Relaxed structures from a DFT study of EtI adsorbed on TiN(111), with a full layer of O in the places of the next N, and H on one O in three

They can include metastable forms and reference structures, such as a clean host or a free molecule. Learned potentials proposed many of the starting structures, and made any amorphous part.

A slab (C2H9IN36O24Ti48), relaxed in r2SCAN+rVV10 with the first 48 atoms held:
120
Lattice="10.3475 0 0 -5.1737 8.9612 0 0 0 31" pbc="T T F"
O 1.725 0 5
O 6.898 0 5
O -0.862 1.494 5
O 4.311 1.494 5
O 1.725 2.987 5
O 6.898 2.987 5
O -0.862 4.481 5
O 4.311 4.481 5
O -3.449 5.974 5
O 1.725 5.974 5
O -0.862 7.468 5
O 4.311 7.468 5
Ti 3.449 0 5.95
Ti 8.623 0 5.95
Ti 0.862 1.494 5.95
Ti 6.036 1.494 5.95
Ti -1.725 2.987 5.95
Ti 3.449 2.987 5.95
Ti 0.862 4.481 5.95
Ti 6.036 4.481 5.95
Ti -1.725 5.974 5.95
Ti 3.449 5.974 5.95
Ti -4.311 7.468 5.95
Ti 0.862 7.468 5.95
N 0 0 7.17
N 5.174 0 7.17
N 2.587 1.494 7.17
N 7.761 1.494 7.17
N 0 2.987 7.17
N 5.174 2.987 7.17
N -2.587 4.481 7.17
N 2.587 4.481 7.17
N 0 5.974 7.17
N 5.174 5.974 7.17
N -2.587 7.468 7.17
N 2.587 7.468 7.17
Ti 1.725 0 8.389
Ti 6.898 0 8.389
Ti -0.862 1.494 8.389
Ti 4.311 1.494 8.389
Ti 1.725 2.987 8.389
Ti 6.898 2.987 8.389
Ti -0.862 4.481 8.389
Ti 4.311 4.481 8.389
Ti -3.449 5.974 8.389
Ti 1.725 5.974 8.389
Ti -0.862 7.468 8.389
Ti 4.311 7.468 8.389
N 0.861 1.497 9.616
N 6.034 1.498 9.616
N -1.721 2.988 9.616
N 3.454 2.988 9.616
N 0.86 4.477 9.613
N 6.034 4.477 9.614
N -1.726 5.978 9.616
N 3.447 5.978 9.616
N -4.307 7.468 9.616
N 0.866 7.469 9.616
N -1.726 8.958 9.613
N 3.447 8.958 9.613
Ti 5.174 0 10.839
Ti 10.346 -0.001 10.837
Ti 2.587 1.493 10.838
Ti 7.761 1.493 10.839
Ti 2.586 4.479 10.84
Ti 7.76 4.48 10.839
Ti 0 5.973 10.836
Ti 5.172 5.974 10.839
Ti 0.002 2.989 10.856
Ti 5.175 2.99 10.859
Ti -2.586 7.469 10.857
Ti 2.588 7.47 10.857
N -0.859 1.503 12.066
N 4.316 1.502 12.071
N 1.713 2.989 12.068
N 6.885 2.987 12.071
N -0.856 4.47 12.069
N 4.318 4.469 12.072
N -3.445 5.981 12.068
N 1.73 5.983 12.068
N -0.875 7.468 12.069
N 4.299 7.468 12.07
N -3.442 8.951 12.067
N 1.731 8.951 12.07
Ti 0.903 1.428 13.24
Ti 8.541 2.987 13.25
Ti 0.781 7.468 13.25
Ti 5.962 7.467 13.249
Ti 3.488 0.068 13.264
Ti 8.664 0.071 13.254
Ti 6.076 1.424 13.252
Ti 3.368 2.986 13.253
Ti 0.903 4.553 13.255
Ti 6.078 4.553 13.261
Ti -1.686 5.909 13.253
Ti 3.49 5.905 13.251
O 0.001 -0.001 14.268
O 2.579 1.487 14.278
O 7.762 1.489 14.275
O 2.583 4.478 14.273
O 7.76 4.477 14.271
O -0.001 5.971 14.271
O 5.171 5.975 14.276
O -0.001 8.957 14.271
O -0.002 2.986 14.384
O 5.171 2.984 14.386
O -2.586 7.463 14.37
O 2.584 7.465 14.385
H -0.01 3.012 15.346
H 5.168 2.976 15.349
H -2.551 7.454 15.347
H 2.568 7.46 15.347
H 1.046 0.57 16.358
H 4.782 7.481 16.518
H 3.873 8.937 16.956
C 0.78 0.139 17.32
C 4.694 8.277 17.26
I -2.659 7.88 17.818
H 0.767 0.899 18.096
H 4.449 7.839 18.228

A slab (C2H9IN36O24Ti48), relaxed in r2SCAN+rVV10 with the first 48 atoms held:
120
Lattice="10.3475 0 0 -5.1737 8.9612 0 0 0 31" pbc="T T F"
O 1.725 0 5
O 6.898 0 5
O -0.862 1.494 5
O 4.311 1.494 5
O 1.725 2.987 5
O 6.898 2.987 5
O -0.862 4.481 5
O 4.311 4.481 5
O -3.449 5.974 5
O 1.725 5.974 5
O -0.862 7.468 5
O 4.311 7.468 5
Ti 3.449 0 5.95
Ti 8.623 0 5.95
Ti 0.862 1.494 5.95
Ti 6.036 1.494 5.95
Ti -1.725 2.987 5.95
Ti 3.449 2.987 5.95
Ti 0.862 4.481 5.95
Ti 6.036 4.481 5.95
Ti -1.725 5.974 5.95
Ti 3.449 5.974 5.95
Ti -4.311 7.468 5.95
Ti 0.862 7.468 5.95
N 0 0 7.17
N 5.174 0 7.17
N 2.587 1.494 7.17
N 7.761 1.494 7.17
N 0 2.987 7.17
N 5.174 2.987 7.17
N -2.587 4.481 7.17
N 2.587 4.481 7.17
N 0 5.974 7.17
N 5.174 5.974 7.17
N -2.587 7.468 7.17
N 2.587 7.468 7.17
Ti 1.725 0 8.389
Ti 6.898 0 8.389
Ti -0.862 1.494 8.389
Ti 4.311 1.494 8.389
Ti 1.725 2.987 8.389
Ti 6.898 2.987 8.389
Ti -0.862 4.481 8.389
Ti 4.311 4.481 8.389
Ti -3.449 5.974 8.389
Ti 1.725 5.974 8.389
Ti -0.862 7.468 8.389
Ti 4.311 7.468 8.389
N 0.861 1.497 9.616
N 6.034 1.498 9.616
N -1.72 2.987 9.616
N 3.453 2.987 9.616
N 0.86 4.477 9.613
N 6.034 4.477 9.614
N -1.727 5.978 9.615
N 3.447 5.978 9.616
N -4.307 7.468 9.616
N 0.866 7.469 9.615
N -1.727 8.958 9.614
N 3.448 8.958 9.614
Ti 0.001 -0.001 10.839
Ti 5.174 0 10.838
Ti 2.587 1.492 10.841
Ti 7.76 1.492 10.838
Ti -2.586 4.479 10.837
Ti 2.586 4.48 10.838
Ti -0.001 5.973 10.836
Ti 5.172 5.973 10.837
Ti 0.001 2.989 10.857
Ti 5.174 2.99 10.857
Ti -2.586 7.47 10.858
Ti 2.587 7.471 10.855
N -0.857 1.503 12.069
N 4.315 1.501 12.071
N 1.711 2.987 12.071
N 6.885 2.987 12.069
N -0.856 4.469 12.069
N 4.318 4.469 12.07
N -3.446 5.983 12.068
N 1.73 5.981 12.065
N -0.875 7.469 12.067
N 4.301 7.468 12.07
N -3.443 8.95 12.072
N 1.732 8.952 12.068
Ti 6.075 1.423 13.249
Ti -1.685 5.907 13.248
Ti 3.491 5.905 13.246
Ti 0.784 7.467 13.24
Ti 3.485 0.069 13.263
Ti 8.663 0.073 13.256
Ti 0.903 1.424 13.254
Ti 3.367 2.99 13.252
Ti 8.541 2.989 13.251
Ti 0.901 4.552 13.254
Ti 6.077 4.553 13.258
Ti 5.959 7.47 13.258
O 2.586 1.493 14.273
O 7.758 1.49 14.273
O 2.582 4.482 14.275
O 7.757 4.478 14.268
O 0.002 5.976 14.273
O 5.171 5.97 14.273
O -0.001 8.955 14.279
O 5.168 8.959 14.272
O -0.004 2.988 14.386
O 5.172 2.985 14.384
O -2.588 7.462 14.372
O 2.587 7.466 14.377
H -0.022 2.99 15.348
H 5.17 2.985 15.347
H -2.542 7.372 15.341
H 2.605 7.44 15.339
H 0.203 7.94 16.374
H 1.427 5.761 16.496
H 2.397 6.998 17.335
C 0.303 7.414 17.321
C 1.453 6.438 17.352
I -1.603 6.395 17.554
H 0.321 8.122 18.145
H 1.462 5.845 18.267

A slab (C2H9IN36O24Ti48), relaxed in rev-vdW-DF2 with the first 48 atoms held:
120
Lattice="10.362 0 0 -5.181 8.9737 0 0 0 31.0434" pbc="T T F"
O 1.727 0 5.007
O 6.908 0 5.007
O -0.863 1.496 5.007
O 4.317 1.496 5.007
O 1.727 2.991 5.007
O 6.908 2.991 5.007
O -0.863 4.487 5.007
O 4.317 4.487 5.007
O -3.454 5.982 5.007
O 1.727 5.982 5.007
O -0.863 7.479 5.007
O 4.317 7.479 5.007
Ti 3.454 0 5.958
Ti 8.635 0 5.958
Ti 0.863 1.496 5.958
Ti 6.045 1.496 5.958
Ti -1.727 2.991 5.958
Ti 3.454 2.991 5.958
Ti 0.863 4.487 5.958
Ti 6.045 4.487 5.958
Ti -1.727 5.982 5.958
Ti 3.454 5.982 5.958
Ti -4.317 7.479 5.958
Ti 0.863 7.479 5.958
N 0 0 7.18
N 5.181 0 7.18
N 2.591 1.496 7.18
N 7.772 1.496 7.18
N 0 2.991 7.18
N 5.181 2.991 7.18
N -2.591 4.487 7.18
N 2.591 4.487 7.18
N 0 5.982 7.18
N 5.181 5.982 7.18
N -2.591 7.479 7.18
N 2.591 7.479 7.18
Ti 1.727 0 8.401
Ti 6.908 0 8.401
Ti -0.863 1.496 8.401
Ti 4.317 1.496 8.401
Ti 1.727 2.991 8.401
Ti 6.908 2.991 8.401
Ti -0.863 4.487 8.401
Ti 4.317 4.487 8.401
Ti -3.454 5.982 8.401
Ti 1.727 5.982 8.401
Ti -0.863 7.479 8.401
Ti 4.317 7.479 8.401
N 0.862 1.5 9.629
N 6.043 1.5 9.629
N -1.723 2.992 9.629
N 3.459 2.992 9.629
N 0.862 4.483 9.627
N 6.042 4.484 9.627
N -1.729 5.987 9.629
N 3.452 5.987 9.629
N -4.313 7.479 9.629
N 0.868 7.479 9.629
N -1.729 8.971 9.627
N 3.452 8.971 9.627
Ti -0.001 0 10.852
Ti 5.181 0.001 10.853
Ti 2.591 1.496 10.853
Ti 7.772 1.496 10.853
Ti 0.002 2.993 10.871
Ti 5.182 2.994 10.873
Ti -2.591 4.486 10.853
Ti 2.591 4.486 10.854
Ti 0 5.982 10.851
Ti 5.18 5.983 10.853
Ti -2.589 7.48 10.871
Ti 2.591 7.481 10.871
N -0.859 1.505 12.081
N 4.322 1.504 12.085
N 1.715 2.993 12.083
N 6.895 2.992 12.085
N -0.857 4.476 12.083
N 4.324 4.476 12.086
N -3.449 5.99 12.082
N 1.732 5.992 12.081
N -0.876 7.479 12.082
N 4.306 7.478 12.084
N -3.447 8.964 12.082
N 1.733 8.964 12.084
Ti 3.493 0.067 13.28
Ti 8.676 0.07 13.27
Ti 0.904 1.429 13.261
Ti 6.085 1.426 13.269
Ti 3.373 2.99 13.27
Ti 8.554 2.991 13.267
Ti 0.904 4.559 13.272
Ti 6.086 4.559 13.278
Ti -1.689 5.918 13.27
Ti 3.495 5.913 13.267
Ti 0.782 7.478 13.265
Ti 5.972 7.477 13.267
O 2.584 1.491 14.303
O 7.772 1.491 14.301
O 2.588 4.486 14.299
O 7.771 4.484 14.297
O 0 5.98 14.297
O 5.179 5.984 14.303
O -5.18 8.973 14.298
O -0.001 8.97 14.297
O -0.003 2.991 14.41
O 5.179 2.989 14.411
O -2.589 7.473 14.394
O 2.586 7.476 14.406
H -0.013 3.018 15.382
H 5.177 2.98 15.384
H -2.559 7.461 15.382
H 2.565 7.469 15.379
H 0.893 0.446 16.504
H 4.723 7.296 16.575
H 3.755 8.686 17.145
C 4.623 8.043 17.375
C -4.513 8.923 17.453
I -2.704 7.758 17.857
H 0.636 0.673 18.274
H 4.427 7.526 18.324

A slab (C2H9IN36O24Ti48), relaxed in vdW-DF2 with the first 48 atoms held:
120
Lattice="10.6041 0 0 -5.3021 9.1834 0 0 0 31.7688" pbc="T T F"
O 1.768 0 5.124
O 7.069 0 5.124
O -0.883 1.531 5.124
O 4.418 1.531 5.124
O 1.768 3.061 5.124
O 7.069 3.061 5.124
O -0.883 4.592 5.124
O 4.418 4.592 5.124
O -3.535 6.122 5.124
O 1.768 6.122 5.124
O -0.883 7.653 5.124
O 4.418 7.653 5.124
Ti 3.534 0 6.098
Ti 8.837 0 6.098
Ti 0.883 1.531 6.098
Ti 6.186 1.531 6.098
Ti -1.768 3.061 6.098
Ti 3.534 3.061 6.098
Ti 0.883 4.592 6.098
Ti 6.186 4.592 6.098
Ti -1.768 6.122 6.098
Ti 3.534 6.122 6.098
Ti -4.418 7.653 6.098
Ti 0.883 7.653 6.098
N 0 0 7.348
N 5.302 0 7.348
N 2.651 1.531 7.348
N 7.953 1.531 7.348
N 0 3.061 7.348
N 5.302 3.061 7.348
N -2.651 4.592 7.348
N 2.651 4.592 7.348
N 0 6.122 7.348
N 5.302 6.122 7.348
N -2.651 7.653 7.348
N 2.651 7.653 7.348
Ti 1.768 0 8.597
Ti 7.069 0 8.597
Ti -0.883 1.531 8.597
Ti 4.418 1.531 8.597
Ti 1.768 3.061 8.597
Ti 7.069 3.061 8.597
Ti -0.883 4.592 8.597
Ti 4.418 4.592 8.597
Ti -3.535 6.122 8.597
Ti 1.768 6.122 8.597
Ti -0.883 7.653 8.597
Ti 4.418 7.653 8.597
N 0.882 1.535 9.852
N 6.184 1.536 9.853
N -1.763 3.062 9.853
N 3.54 3.062 9.853
N 0.881 4.587 9.851
N 6.183 4.588 9.851
N -1.769 6.127 9.852
N 3.533 6.127 9.852
N -4.414 7.654 9.852
N 0.888 7.654 9.852
N -1.77 9.18 9.85
N 3.532 9.18 9.85
Ti 5.302 0 11.097
Ti 10.603 -0.001 11.097
Ti 2.65 1.53 11.098
Ti 7.953 1.53 11.098
Ti 0.002 3.063 11.131
Ti 5.304 3.065 11.133
Ti -2.651 4.591 11.099
Ti 2.651 4.59 11.097
Ti -0.001 6.121 11.096
Ti 5.3 6.122 11.097
Ti -2.649 7.656 11.132
Ti 2.652 7.656 11.131
N -0.88 1.538 12.365
N 4.422 1.537 12.366
N 1.757 3.062 12.366
N 7.058 3.061 12.367
N -0.879 4.583 12.367
N 4.425 4.582 12.367
N -3.531 6.127 12.363
N 1.771 6.129 12.363
N -0.895 7.653 12.365
N 4.408 7.653 12.364
N -3.529 9.176 12.364
N 1.773 9.175 12.365
Ti 3.581 0.079 13.594
Ti 8.884 0.082 13.583
Ti 0.931 1.451 13.576
Ti 6.234 1.451 13.58
Ti 3.441 3.062 13.581
Ti 8.743 3.063 13.58
Ti 0.932 4.675 13.585
Ti 6.233 4.677 13.591
Ti -1.721 6.047 13.585
Ti 3.582 6.043 13.575
Ti 0.79 7.654 13.577
Ti 6.101 7.653 13.573
O 2.648 1.527 14.609
O 7.954 1.527 14.61
O 2.65 4.591 14.608
O 7.951 4.59 14.607
O 0.001 6.12 14.607
O 5.299 6.123 14.611
O -0.001 9.181 14.607
O 5.301 9.181 14.612
O -0.001 3.061 14.723
O 5.301 3.059 14.724
O 2.647 7.65 14.718
O -2.651 7.65 14.706
H 5.297 3.049 15.695
H -0.002 3.074 15.693
H 2.633 7.634 15.688
H -2.662 7.653 15.687
H 4.641 6.811 17.012
H -5.117 9.175 16.967
H 3.414 7.902 17.704
C 4.42 7.481 17.844
C 5.408 8.636 17.906
I -3.1 7.914 18.265
H -0.066 0.128 18.738
H 4.404 6.904 18.769
